Relaxed structures from a DFT study of interstitial Al at the Si core of the basal 90° Shockley partial in SiC (P63mc)

They can include metastable forms and reference structures, such as a clean host or a free molecule. Learned potentials proposed many of the starting structures, and made any amorphous part.

The defect in the perfect supercell (AlC448Si448, charge +2, net moment 1 μB), relaxed in r2SCAN:
897
Lattice="18.6574 -20.1532 -1.5388 18.6574 20.1532 1.5388 0 0 12.3107" pbc="T T T"
Si 17.746 -17.6 0.014
C 17.764 -15.724 0.005
Si 15.982 -15.102 0.002
Si 21.324 -15.09 0.005
C 15.99 -13.221 0.001
C 21.324 -13.213 0.003
Si 14.211 -12.591 0.001
Si 19.545 -12.582 0.001
Si 24.881 -12.584 0.002
C 14.214 -10.699 0.001
C 19.546 -10.694 0.001
C 24.877 -10.695 0.001
Si 10.662 -10.08 0.001
Si 15.99 -10.072 0.001
Si 21.323 -10.068 0.001
Si 26.654 -10.074 0.001
C 10.663 -8.191 0.001
C 15.992 -8.186 0.001
C 21.323 -8.184 0.001
C 26.653 -8.187 0
Si 7.116 -7.574 0
Si 12.44 -7.559 0.001
Si 17.769 -7.553 0.001
Si 23.099 -7.553 0
Si 28.429 -7.558 0
C 7.119 -5.677 0
C 12.44 -5.664 0
C 17.769 -5.661 0
C 23.099 -5.66 0
C 28.429 -5.663 0.001
Si 5.35 -5.081 0.001
Si 10.667 -5.043 0
Si 15.993 -5.038 0
Si 21.322 -5.036 0
Si 26.651 -5.039 0
Si 31.977 -5.045 0.001
C 5.371 -3.182 0.002
C 10.664 -3.153 0
C 15.993 -3.151 0
C 26.652 -3.151 0
C 31.98 -3.153 0.001
C 21.323 -3.15 0
Si 3.614 -2.662 0.022
Si 8.894 -2.523 -0.001
Si 14.218 -2.52 0
Si 19.546 -2.519 0
Si 24.874 -2.519 0
Si 30.198 -2.522 0.001
Si 1.799 -1.138 -0.041
C 8.884 -0.627 -0.002
C 14.216 -0.626 0
C 19.546 -0.625 0
C 24.876 -0.625 0
C 30.202 -0.626 0.001
C 35.469 -0.633 0.01
Si 10.668 -0.001 -0.001
Si 15.994 -0.003 0
Si 21.323 -0.003 0
Si 26.65 -0.002 0.001
Si 31.968 0.001 0.001
C 3.538 -0.649 0.071
C 18.662 -18.261 1.531
C 15.101 -15.737 1.541
C 20.433 -15.722 1.543
Si 18.654 -15.096 1.544
C 13.326 -13.226 1.54
C 18.657 -13.217 1.54
C 23.99 -13.219 1.54
Si 16.877 -12.587 1.54
Si 22.214 -12.582 1.541
C 11.55 -10.702 1.54
C 16.88 -10.697 1.539
C 22.212 -10.694 1.54
Si 13.326 -10.076 1.54
Si 18.657 -10.07 1.54
Si 23.989 -10.07 1.54
C 7.999 -8.195 1.541
C 13.327 -8.189 1.54
C 18.657 -8.185 1.539
C 23.988 -8.184 1.539
C 29.317 -8.19 1.539
Si 9.777 -7.563 1.54
Si 15.104 -7.556 1.54
Si 20.434 -7.552 1.539
Si 25.764 -7.555 1.539
C 9.777 -5.666 1.54
C 15.104 -5.662 1.539
C 20.434 -5.66 1.539
C 25.764 -5.662 1.539
C 31.093 -5.666 1.54
Si 8.005 -5.049 1.541
Si 13.33 -5.04 1.539
Si 18.658 -5.037 1.539
Si 23.987 -5.037 1.539
Si 29.314 -5.041 1.54
C 8.004 -3.155 1.54
C 13.329 -3.152 1.539
C 29.316 -3.152 1.54
C 18.658 -3.15 1.539
C 23.988 -3.15 1.539
Si 6.24 -2.529 1.549
Si 11.556 -2.521 1.539
Si 16.882 -2.519 1.539
Si 22.21 -2.519 1.539
Si 27.537 -2.52 1.54
Si 32.854 -2.525 1.543
C 0.913 -0.621 1.495
C 6.213 -0.628 1.535
C 11.551 -0.626 1.537
C 16.881 -0.626 1.539
C 22.211 -0.625 1.539
C 27.539 -0.626 1.54
C 32.853 -0.628 1.546
Si 8.009 0.001 1.537
Si 13.331 -0.002 1.538
Si 18.658 -0.003 1.539
Si 23.986 -0.002 1.539
Si 29.311 -0.001 1.541
C 7.996 1.888 1.538
C 13.327 1.886 1.538
C 18.657 1.886 1.539
C 23.988 1.886 1.539
C 29.317 1.886 1.54
C 34.642 1.892 1.543
Si 9.78 2.521 1.538
Si 15.106 2.516 1.539
Si 20.434 2.515 1.539
Si 25.763 2.517 1.54
Si 31.088 2.521 1.541
Si 4.469 2.556 1.544
C 4.446 4.433 1.538
C 9.774 4.413 1.539
C 15.103 4.411 1.539
C 20.434 4.41 1.539
C 25.765 4.411 1.54
C 31.095 4.413 1.54
Si 8.002 5.043 1.54
Si 13.328 5.035 1.539
Si 18.657 5.031 1.539
Si 23.987 5.032 1.539
Si 29.315 5.037 1.54
C 7.997 6.929 1.539
C 13.326 6.923 1.539
C 18.657 6.921 1.539
C 23.989 6.921 1.539
C 29.319 6.924 1.54
Si 16.88 7.548 1.539
Si 22.211 7.547 1.539
Si 11.55 7.556 1.539
Si 27.541 7.553 1.54
C 16.879 9.445 1.539
C 22.212 9.444 1.539
C 27.543 9.448 1.54
C 11.549 9.45 1.539
Si 13.325 10.07 1.539
Si 18.656 10.059 1.54
Si 23.991 10.062 1.539
C 13.324 11.961 1.539
C 18.655 11.953 1.54
C 23.992 11.954 1.539
Si 15.099 12.584 1.54
Si 20.434 12.568 1.539
C 15.101 14.484 1.54
C 20.432 14.472 1.541
Si 18.64 15.052 1.543
C 18.618 16.951 1.544
Si 16.845 17.61 1.543
Si 18.637 -20.133 1.569
Si 20.432 -17.597 1.561
Si 34.604 0.008 1.559
C 2.673 1.937 1.551
Si 2.774 0.12 1.693
Si 17.762 -17.625 3.085
C 17.769 -15.737 3.078
Si 15.987 -15.109 3.079
Si 21.327 -15.099 3.083
C 15.992 -13.225 3.078
C 21.324 -13.218 3.079
Si 14.213 -12.593 3.079
Si 19.546 -12.585 3.079
Si 24.88 -12.588 3.079
C 14.215 -10.701 3.078
C 19.546 -10.695 3.078
C 24.877 -10.697 3.078
Si 10.662 -10.08 3.078
Si 15.991 -10.073 3.078
Si 21.323 -10.068 3.078
Si 26.654 -10.074 3.078
C 10.663 -8.191 3.079
C 15.992 -8.187 3.078
C 21.322 -8.184 3.078
C 26.653 -8.187 3.078
Si 7.112 -7.568 3.079
Si 12.441 -7.559 3.078
Si 17.769 -7.554 3.078
Si 23.099 -7.553 3.078
Si 28.428 -7.558 3.078
C 7.111 -5.669 3.079
C 12.44 -5.664 3.078
C 17.769 -5.661 3.078
C 23.099 -5.66 3.078
C 28.429 -5.664 3.078
Si 5.339 -5.055 3.082
Si 10.667 -5.043 3.079
Si 15.994 -5.038 3.078
Si 21.322 -5.036 3.078
Si 26.651 -5.039 3.078
Si 31.976 -5.046 3.08
C 5.338 -3.156 3.08
C 10.666 -3.153 3.078
C 15.993 -3.151 3.078
C 26.652 -3.151 3.078
C 31.978 -3.155 3.081
C 21.323 -3.15 3.078
Si 3.569 -2.543 3.101
Si 8.896 -2.523 3.08
Si 14.219 -2.52 3.077
Si 19.546 -2.519 3.078
Si 24.874 -2.519 3.078
Si 30.198 -2.522 3.08
C 3.58 -0.633 3.128
C 8.886 -0.627 3.075
C 14.217 -0.626 3.077
C 19.546 -0.625 3.078
C 24.875 -0.625 3.078
C 30.2 -0.627 3.081
C 35.545 -0.63 3.067
Si 5.367 0.007 3.094
Si 10.669 -0.001 3.076
Si 15.995 -0.002 3.077
Si 21.322 -0.003 3.078
Si 26.649 -0.002 3.079
Si 31.967 0 3.085
C 5.336 1.892 3.079
C 10.663 1.887 3.077
C 15.993 1.886 3.078
C 21.323 1.886 3.078
C 26.652 1.886 3.078
C 31.98 1.887 3.08
Si 7.121 2.527 3.08
Si 12.443 2.518 3.077
Si 17.77 2.515 3.078
Si 23.099 2.515 3.078
Si 28.426 2.518 3.079
Si 33.748 2.527 3.083
C 7.109 4.417 3.078
C 12.439 4.412 3.078
C 17.769 4.41 3.078
C 23.1 4.41 3.078
C 28.43 4.412 3.079
Si 10.665 5.038 3.078
Si 15.992 5.032 3.078
Si 21.322 5.031 3.078
Si 26.651 5.034 3.078
Si 31.978 5.041 3.079
Si 5.338 5.053 3.082
C 10.662 6.925 3.078
C 15.991 6.921 3.078
C 21.323 6.92 3.078
C 26.654 6.923 3.079
Si 19.546 7.546 3.078
Si 24.877 7.55 3.079
Si 8.887 7.56 3.078
Si 14.214 7.551 3.078
Si 30.205 7.557 3.079
C 14.213 9.447 3.078
C 19.545 9.443 3.078
C 24.878 9.446 3.079
C 8.884 9.453 3.078
Si 10.661 10.075 3.078
Si 15.988 10.063 3.079
Si 21.323 10.059 3.079
Si 26.656 10.068 3.079
C 15.987 11.955 3.079
C 21.324 11.953 3.08
Si 12.435 12.591 3.078
Si 17.762 12.569 3.082
Si 23.106 12.571 3.08
C 17.761 14.468 3.087
C 23.108 14.471 3.079
Si 15.981 15.097 3.081
Si 21.328 15.052 3.092
C 15.981 16.995 3.084
C 21.336 16.95 3.11
Si 19.525 17.494 3.11
C 18.66 -18.266 4.617
Si 20.437 -17.621 4.622
C 15.103 -15.739 4.617
C 20.435 -15.732 4.616
Si 18.658 -15.105 4.617
C 13.326 -13.227 4.617
C 18.657 -13.222 4.617
C 23.99 -13.221 4.616
Si 16.879 -12.589 4.617
Si 22.215 -12.582 4.616
C 11.55 -10.703 4.617
C 16.88 -10.698 4.617
C 22.212 -10.693 4.616
Si 13.327 -10.077 4.617
Si 18.657 -10.07 4.617
Si 23.99 -10.069 4.616
C 7.998 -8.193 4.617
C 13.328 -8.189 4.617
C 18.657 -8.185 4.617
C 23.988 -8.184 4.617
C 29.317 -8.19 4.617
Si 9.776 -7.562 4.617
Si 15.104 -7.556 4.617
Si 20.434 -7.552 4.617
Si 25.764 -7.555 4.617
C 9.776 -5.666 4.617
C 15.105 -5.663 4.617
C 20.434 -5.66 4.617
C 25.764 -5.662 4.617
C 31.092 -5.666 4.618
Si 8.003 -5.046 4.618
Si 13.33 -5.04 4.617
Si 18.658 -5.037 4.617
Si 23.987 -5.037 4.617
Si 29.313 -5.042 4.617
C 8.002 -3.154 4.617
C 13.33 -3.152 4.616
C 29.315 -3.152 4.618
C 18.658 -3.15 4.617
C 23.987 -3.15 4.617
Si 6.234 -2.525 4.622
Si 11.557 -2.521 4.616
Si 16.882 -2.519 4.617
Si 22.21 -2.519 4.617
Si 27.536 -2.52 4.617
Si 32.862 -2.524 4.618
C 0.894 -0.63 4.605
C 6.235 -0.628 4.619
C 11.554 -0.626 4.614
C 16.881 -0.626 4.617
C 22.211 -0.625 4.617
C 27.539 -0.626 4.618
C 32.874 -0.627 4.615
Si 2.671 0.01 4.641
Si 8.015 0.001 4.618
Si 13.333 -0.002 4.615
Si 18.658 -0.003 4.617
Si 23.986 -0.002 4.617
Si 29.311 -0.001 4.619
Si 34.643 0.001 4.622
C 2.666 1.894 4.619
C 8.001 1.888 4.617
C 13.328 1.886 4.616
C 18.657 1.886 4.617
C 23.988 1.886 4.617
C 29.317 1.887 4.618
C 34.65 1.887 4.616
Si 4.45 2.531 4.622
Si 9.781 2.521 4.617
Si 15.106 2.516 4.616
Si 20.434 2.515 4.617
Si 25.762 2.517 4.617
Si 31.088 2.521 4.619
C 4.443 4.42 4.616
C 9.774 4.414 4.617
C 15.104 4.411 4.617
C 20.434 4.41 4.617
C 25.765 4.411 4.617
C 31.094 4.413 4.618
Si 8.002 5.043 4.618
Si 13.329 5.035 4.617
Si 18.657 5.031 4.617
Si 23.987 5.032 4.617
Si 29.315 5.037 4.617
C 7.997 6.928 4.617
C 13.326 6.923 4.617
C 18.657 6.92 4.617
C 23.988 6.921 4.617
C 29.319 6.924 4.617
Si 16.879 7.548 4.617
Si 22.212 7.547 4.617
Si 11.551 7.556 4.617
Si 27.541 7.553 4.617
C 16.878 9.444 4.617
C 22.212 9.444 4.618
C 27.543 9.448 4.618
C 11.549 9.45 4.617
Si 13.325 10.07 4.617
Si 18.655 10.058 4.619
Si 23.99 10.063 4.618
C 13.324 11.96 4.617
C 18.655 11.95 4.62
C 23.991 11.955 4.619
Si 15.098 12.584 4.618
Si 20.432 12.568 4.622
C 15.099 14.484 4.619
C 20.429 14.467 4.625
Si 18.648 15.071 4.628
C 18.641 16.977 4.64
Si 16.862 17.621 4.621
Si 21.326 -15.092 6.15
C 3.561 -0.629 6.137
Si 17.763 -17.625 6.152
C 17.768 -15.736 6.156
Si 15.987 -15.109 6.155
C 15.991 -13.224 6.156
C 21.325 -13.213 6.152
Si 14.213 -12.593 6.156
Si 19.546 -12.583 6.154
Si 24.881 -12.586 6.153
C 14.215 -10.7 6.156
C 19.546 -10.694 6.155
C 24.877 -10.695 6.154
Si 10.662 -10.08 6.156
Si 15.991 -10.072 6.155
Si 21.323 -10.068 6.155
Si 26.654 -10.074 6.155
C 10.663 -8.191 6.156
C 15.992 -8.187 6.155
C 21.323 -8.184 6.155
C 26.653 -8.187 6.156
Si 7.111 -7.566 6.156
Si 12.44 -7.559 6.155
Si 17.769 -7.553 6.155
Si 23.099 -7.553 6.156
Si 28.428 -7.558 6.156
C 7.109 -5.668 6.156
C 12.441 -5.665 6.155
C 17.769 -5.661 6.155
C 23.099 -5.66 6.156
C 28.428 -5.664 6.156
Si 5.336 -5.049 6.157
Si 10.667 -5.043 6.155
Si 15.994 -5.038 6.155
Si 21.322 -5.036 6.156
Si 26.65 -5.039 6.156
Si 31.976 -5.045 6.156
C 5.334 -3.154 6.155
C 10.667 -3.154 6.155
C 15.993 -3.151 6.155
C 26.651 -3.151 6.156
C 31.98 -3.153 6.155
C 21.323 -3.15 6.156
Si 3.561 -2.528 6.156
Si 8.897 -2.523 6.155
Si 14.219 -2.52 6.155
Si 19.546 -2.519 6.155
Si 24.873 -2.519 6.156
Si 30.2 -2.521 6.156
C 8.9 -0.627 6.151
C 14.216 -0.626 6.155
C 19.546 -0.625 6.155
C 24.875 -0.626 6.156
C 30.207 -0.626 6.156
C 35.54 -0.628 6.156
Si 5.346 0.001 6.153
Si 10.675 -0.001 6.153
Si 15.994 -0.002 6.155
Si 21.322 -0.003 6.156
Si 26.649 -0.002 6.156
Si 31.979 -0.001 6.156
Si 37.308 0.002 6.158
C 5.334 1.889 6.155
C 10.665 1.887 6.155
C 15.992 1.886 6.155
C 21.323 1.886 6.156
C 26.652 1.886 6.156
C 31.984 1.887 6.156
Si 7.116 2.524 6.155
Si 12.444 2.518 6.155
Si 17.77 2.515 6.156
Si 23.099 2.515 6.156
Si 28.425 2.519 6.156
Si 33.754 2.523 6.156
C 7.109 4.416 6.155
C 12.439 4.412 6.155
C 17.769 4.41 6.156
C 23.1 4.41 6.156
C 28.429 4.412 6.156
Si 5.336 5.048 6.157
Si 10.665 5.038 6.155
Si 15.992 5.032 6.156
Si 21.322 5.031 6.156
Si 26.651 5.034 6.156
Si 31.98 5.04 6.156
C 10.662 6.926 6.155
C 15.991 6.921 6.156
C 21.323 6.92 6.156
C 26.654 6.923 6.156
Si 19.546 7.546 6.156
Si 8.887 7.56 6.155
Si 14.215 7.552 6.156
Si 24.877 7.55 6.156
Si 30.205 7.557 6.156
C 14.213 9.447 6.156
C 19.546 9.443 6.156
C 24.878 9.446 6.157
C 8.884 9.453 6.155
Si 10.661 10.075 6.156
Si 15.989 10.065 6.156
Si 21.324 10.06 6.157
Si 26.655 10.069 6.156
C 15.989 11.957 6.157
C 21.324 11.952 6.158
Si 12.434 12.591 6.156
Si 17.764 12.575 6.159
Si 23.102 12.581 6.157
C 17.762 14.476 6.162
C 23.1 14.483 6.156
Si 15.983 15.102 6.158
Si 21.324 15.094 6.16
C 15.987 16.998 6.158
C 21.321 16.992 6.16
Si 19.549 17.619 6.165
Si 18.642 -20.136 7.667
C 18.665 -18.259 7.702
Si 20.436 -17.578 7.682
C 15.102 -15.737 7.694
C 20.427 -15.702 7.682
Si 18.653 -15.089 7.688
C 13.326 -13.226 7.695
C 18.654 -13.212 7.693
C 23.991 -13.214 7.691
Si 16.876 -12.584 7.694
Si 22.214 -12.582 7.693
C 11.55 -10.703 7.694
C 16.879 -10.695 7.694
C 22.211 -10.693 7.694
Si 13.326 -10.076 7.694
Si 18.656 -10.069 7.694
Si 23.989 -10.07 7.694
C 7.998 -8.194 7.694
C 13.327 -8.189 7.694
C 18.657 -8.184 7.694
C 23.988 -8.185 7.694
C 29.317 -8.19 7.695
Si 9.777 -7.563 7.694
Si 15.104 -7.555 7.694
Si 20.434 -7.552 7.694
Si 25.764 -7.555 7.694
C 9.776 -5.667 7.694
C 15.105 -5.662 7.694
C 20.434 -5.66 7.694
C 25.764 -5.662 7.695
C 31.093 -5.666 7.694
Si 8.004 -5.047 7.693
Si 13.33 -5.04 7.694
Si 18.658 -5.037 7.694
Si 23.987 -5.037 7.695
Si 29.314 -5.041 7.694
C 8.004 -3.156 7.692
C 13.329 -3.152 7.694
C 29.316 -3.152 7.694
C 18.658 -3.15 7.694
C 23.987 -3.15 7.695
Si 6.236 -2.525 7.69
Si 11.557 -2.521 7.694
Si 16.882 -2.519 7.694
Si 22.21 -2.519 7.694
Si 27.537 -2.52 7.694
Si 32.862 -2.524 7.693
C 0.899 -0.632 7.702
C 6.252 -0.628 7.676
C 11.552 -0.626 7.695
C 16.881 -0.626 7.694
C 22.211 -0.625 7.694
C 27.54 -0.626 7.694
C 32.873 -0.627 7.696
Si 2.687 -0.003 7.664
Si 8.02 0.001 7.685
Si 13.332 -0.002 7.695
Si 18.658 -0.003 7.694
Si 23.986 -0.002 7.695
Si 29.312 -0.001 7.693
Si 34.641 0.002 7.69
C 2.667 1.892 7.696
C 8.002 1.888 7.692
C 13.328 1.886 7.694
C 18.657 1.886 7.695
C 23.987 1.886 7.695
C 29.317 1.886 7.694
C 34.65 1.887 7.695
Si 4.449 2.531 7.692
Si 9.781 2.522 7.693
Si 15.106 2.516 7.694
Si 20.434 2.515 7.695
Si 25.762 2.517 7.695
Si 31.089 2.521 7.693
C 4.443 4.422 7.695
C 9.775 4.414 7.694
C 15.104 4.411 7.695
C 20.434 4.41 7.695
C 25.765 4.411 7.695
C 31.095 4.413 7.694
Si 8.002 5.042 7.693
Si 13.328 5.035 7.694
Si 18.657 5.031 7.695
Si 23.987 5.032 7.695
Si 29.315 5.037 7.695
C 7.997 6.929 7.694
C 13.326 6.923 7.695
C 18.657 6.92 7.695
C 23.988 6.921 7.695
C 29.319 6.924 7.695
Si 16.88 7.549 7.695
Si 22.212 7.548 7.695
Si 11.551 7.556 7.694
Si 27.541 7.553 7.695
C 16.879 9.445 7.695
C 22.213 9.444 7.695
C 27.543 9.448 7.695
C 11.549 9.45 7.695
Si 13.325 10.07 7.695
Si 18.657 10.06 7.695
Si 23.99 10.065 7.695
C 13.324 11.961 7.695
C 18.657 11.952 7.695
C 23.99 11.958 7.695
Si 15.098 12.586 7.695
Si 20.433 12.577 7.695
C 15.099 14.485 7.694
C 20.432 14.477 7.694
Si 18.655 15.097 7.694
C 18.655 16.995 7.693
Si 16.874 17.627 7.694
C 3.631 -0.674 9.109
Si 17.748 -17.598 9.216
C 17.767 -15.721 9.23
Si 15.984 -15.102 9.232
Si 21.326 -15.095 9.231
C 15.989 -13.22 9.233
C 21.323 -13.214 9.234
Si 14.211 -12.591 9.233
Si 19.545 -12.581 9.233
Si 24.88 -12.585 9.232
C 14.214 -10.699 9.234
C 19.545 -10.693 9.233
C 24.877 -10.695 9.233
Si 10.662 -10.08 9.233
Si 15.99 -10.071 9.233
Si 21.323 -10.068 9.233
Si 26.654 -10.074 9.233
C 10.663 -8.191 9.233
C 15.992 -8.186 9.233
C 21.323 -8.184 9.233
C 26.653 -8.187 9.233
Si 7.113 -7.569 9.233
Si 12.441 -7.559 9.233
Si 17.769 -7.553 9.233
Si 23.099 -7.553 9.233
Si 28.428 -7.558 9.233
C 7.113 -5.672 9.233
C 12.44 -5.664 9.233
C 17.769 -5.661 9.233
C 23.099 -5.66 9.233
C 28.429 -5.664 9.234
Si 5.341 -5.056 9.229
Si 10.667 -5.043 9.232
Si 15.993 -5.038 9.233
Si 21.322 -5.037 9.233
Si 26.651 -5.039 9.233
Si 31.977 -5.045 9.232
C 5.343 -3.167 9.23
C 10.666 -3.153 9.232
C 15.993 -3.151 9.233
C 26.652 -3.151 9.233
C 31.979 -3.154 9.231
C 21.323 -3.15 9.233
Si 3.578 -2.533 9.2
Si 8.895 -2.523 9.23
Si 14.218 -2.52 9.233
Si 19.546 -2.519 9.233
Si 24.874 -2.519 9.233
Si 30.198 -2.522 9.232
C 8.886 -0.627 9.233
C 14.216 -0.626 9.233
C 19.546 -0.625 9.233
C 24.876 -0.625 9.233
C 30.202 -0.627 9.232
C 35.542 -0.628 9.239
Si 5.363 -0.004 9.196
Si 10.668 -0.001 9.234
Si 15.994 -0.003 9.233
Si 21.322 -0.003 9.233
Si 26.65 -0.002 9.233
Si 31.969 0 9.228
C 5.333 1.891 9.232
C 10.662 1.886 9.233
C 15.992 1.886 9.233
C 21.323 1.886 9.233
C 26.652 1.886 9.233
C 31.981 1.887 9.232
Si 7.115 2.525 9.229
Si 12.442 2.518 9.233
Si 17.77 2.515 9.233
Si 23.099 2.515 9.233
Si 28.426 2.518 9.233
Si 33.749 2.527 9.229
C 7.11 4.417 9.231
C 12.438 4.412 9.233
C 17.768 4.41 9.233
C 23.1 4.41 9.233
C 28.43 4.412 9.233
Si 10.665 5.038 9.233
Si 15.992 5.032 9.233
Si 21.322 5.031 9.233
Si 26.651 5.034 9.233
Si 31.978 5.041 9.233
Si 5.341 5.059 9.228
C 10.661 6.925 9.233
C 15.991 6.922 9.233
C 21.323 6.92 9.233
C 26.654 6.923 9.233
Si 19.546 7.547 9.233
Si 8.886 7.56 9.233
Si 14.215 7.552 9.233
Si 24.877 7.55 9.233
Si 30.205 7.557 9.233
C 14.213 9.447 9.233
C 19.546 9.443 9.233
C 24.878 9.446 9.233
C 8.884 9.453 9.233
Si 10.661 10.075 9.233
Si 15.989 10.065 9.233
Si 21.324 10.062 9.233
Si 26.655 10.069 9.233
C 15.988 11.957 9.233
C 21.324 11.954 9.233
Si 12.434 12.591 9.233
Si 17.764 12.575 9.23
Si 23.102 12.582 9.233
C 17.762 14.474 9.226
C 23.101 14.481 9.233
Si 15.983 15.102 9.231
Si 21.325 15.094 9.229
C 15.985 16.997 9.23
C 21.32 16.985 9.226
Si 19.551 17.619 9.222
Al 2.79 0.172 10.568
C 18.634 16.971 10.74
C 18.641 -18.218 10.772
Si 20.438 -17.587 10.764
C 15.103 -15.736 10.772
C 20.427 -15.711 10.783
Si 18.652 -15.091 10.775
C 13.325 -13.226 10.773
C 18.654 -13.214 10.773
C 23.991 -13.212 10.774
Si 16.876 -12.584 10.772
Si 22.213 -12.581 10.772
C 11.55 -10.702 10.772
C 16.879 -10.695 10.772
C 22.211 -10.693 10.772
Si 13.326 -10.076 10.772
Si 18.656 -10.069 10.772
Si 23.989 -10.07 10.772
C 7.999 -8.196 10.771
C 13.327 -8.189 10.772
C 18.657 -8.184 10.772
C 23.988 -8.185 10.772
C 29.317 -8.19 10.772
Si 9.777 -7.563 10.772
Si 15.104 -7.555 10.772
Si 20.434 -7.552 10.772
Si 25.764 -7.555 10.772
C 9.777 -5.667 10.772
C 15.104 -5.662 10.772
C 20.434 -5.66 10.772
C 25.765 -5.662 10.772
C 31.094 -5.666 10.772
Si 8.005 -5.049 10.769
Si 13.329 -5.04 10.772
Si 18.658 -5.037 10.772
Si 23.987 -5.037 10.772
Si 29.314 -5.041 10.772
C 8.003 -3.156 10.77
C 13.328 -3.152 10.772
C 29.316 -3.152 10.772
C 18.658 -3.15 10.772
C 23.988 -3.15 10.772
Si 6.236 -2.532 10.759
Si 11.555 -2.521 10.771
Si 16.882 -2.519 10.772
Si 22.21 -2.519 10.772
Si 27.537 -2.52 10.772
Si 32.856 -2.525 10.77
C 0.83 -0.649 10.821
C 6.207 -0.632 10.768
C 11.551 -0.626 10.772
C 16.881 -0.626 10.772
C 22.211 -0.625 10.772
C 27.54 -0.626 10.772
C 32.857 -0.628 10.768
Si 8.005 0 10.771
Si 13.331 -0.002 10.772
Si 18.658 -0.003 10.772
Si 23.986 -0.002 10.772
Si 29.311 -0.001 10.771
Si 34.61 0.007 10.756
C 7.995 1.887 10.771
C 13.327 1.886 10.772
C 18.657 1.886 10.772
C 23.988 1.886 10.772
C 29.317 1.886 10.772
C 34.644 1.891 10.771
C 2.67 2.045 10.766
Si 9.779 2.52 10.771
Si 15.106 2.516 10.772
Si 20.434 2.515 10.772
Si 25.763 2.517 10.772
Si 31.088 2.521 10.771
Si 4.457 2.574 10.763
C 9.773 4.413 10.772
C 15.103 4.411 10.772
C 20.434 4.41 10.772
C 25.765 4.411 10.772
C 31.095 4.413 10.772
C 4.458 4.451 10.771
Si 8.001 5.043 10.77
Si 13.328 5.035 10.772
Si 18.657 5.031 10.772
Si 23.987 5.032 10.772
Si 29.315 5.037 10.772
C 7.996 6.928 10.772
C 13.326 6.923 10.772
C 18.657 6.921 10.772
C 23.988 6.921 10.772
C 29.319 6.924 10.772
Si 16.88 7.549 10.772
Si 22.212 7.548 10.772
Si 11.55 7.556 10.772
Si 27.541 7.553 10.772
C 16.879 9.445 10.772
C 22.212 9.444 10.772
C 27.543 9.448 10.772
C 11.549 9.45 10.772
Si 13.325 10.07 10.772
Si 18.656 10.06 10.771
Si 23.99 10.064 10.772
C 13.324 11.961 10.772
C 18.655 11.953 10.77
C 23.991 11.956 10.771
Si 15.098 12.585 10.771
Si 20.433 12.572 10.77
C 15.1 14.484 10.771
C 20.43 14.474 10.769
Si 18.647 15.07 10.76
Si 16.859 17.623 10.765
Si 5.367 0.017 12.306
Si 37.119 0.118 12.3
C 5.321 1.894 12.308
C 10.662 1.886 12.31
C 15.992 1.886 12.311
C 21.323 1.886 12.311
C 26.653 1.886 12.311
C 31.981 1.887 12.311
Si 7.119 2.526 12.309
Si 12.442 2.518 12.31
Si 17.77 2.515 12.311
Si 23.099 2.515 12.311
Si 28.426 2.518 12.311
Si 33.748 2.528 12.311
C 7.109 4.417 12.311
C 12.438 4.412 12.311
C 17.768 4.41 12.311
C 23.1 4.41 12.311
C 28.43 4.412 12.311
Si 10.664 5.038 12.31
Si 15.992 5.032 12.311
Si 21.322 5.031 12.311
Si 26.651 5.034 12.311
Si 31.978 5.042 12.311
Si 5.342 5.064 12.31
C 10.661 6.925 12.311
C 15.991 6.921 12.311
C 21.323 6.92 12.311
C 26.654 6.923 12.311
Si 19.546 7.547 12.311
Si 24.877 7.55 12.311
Si 8.886 7.56 12.311
Si 14.214 7.551 12.311
Si 30.205 7.557 12.311
C 14.213 9.447 12.311
C 19.546 9.444 12.311
C 24.878 9.445 12.311
C 8.884 9.453 12.311
Si 10.661 10.075 12.311
Si 15.989 10.064 12.311
Si 21.323 10.059 12.311
Si 26.656 10.067 12.311
C 15.988 11.956 12.311
C 21.324 11.953 12.31
Si 12.435 12.591 12.311
Si 17.763 12.571 12.308
Si 23.104 12.574 12.31
C 17.762 14.471 12.306
C 23.106 14.476 12.311
Si 15.982 15.099 12.309
Si 21.328 15.068 12.305
C 15.983 16.997 12.307
C 21.333 16.981 12.292
Si 19.496 17.491 12.273
